Relaxed crystal structures

SrGeO3 (P212121), relaxed in r2SCAN:
{"group": "P2_12_12_1", "cell": {"a": 4.378, "b": 5.532, "c": 12.379}, "sites": [["Sr", "4a", 0.2186, 0.1742, 0.1365], ["Ge", "4a", 0.1769, 0.8152, 0.9194], ["O", "4a", 0.2292, 0.2841, 0.5547], ["O", "4a", 0.2308, 0.1236, 0.915], ["O", "4a", 0.2477, 0.6195, 0.8145]]}

RaSiO3 (P212121), relaxed in r2SCAN:
{"group": "P2_12_12_1", "cell": {"a": 4.681, "b": 5.759, "c": 12.666}, "sites": [["Ra", "4a", 0.2321, 0.192, 0.1442], ["Si", "4a", 0.1794, 0.7937, 0.9272], ["O", "4a", 0.166, 0.2761, 0.5412], ["O", "4a", 0.2428, 0.0597, 0.8983], ["O", "4a", 0.2417, 0.6049, 0.8372]]}

CaSiO3 (P212121), relaxed in r2SCAN:
{"group": "P2_12_12_1", "cell": {"a": 4.357, "b": 5.154, "c": 11.491}, "sites": [["Ca", "4a", 0.1802, 0.1789, 0.1343], ["Si", "4a", 0.1704, 0.8223, 0.9208], ["O", "4a", 0.1968, 0.2677, 0.5517], ["O", "4a", 0.2088, 0.1316, 0.9153], ["O", "4a", 0.2798, 0.6471, 0.8147]]}
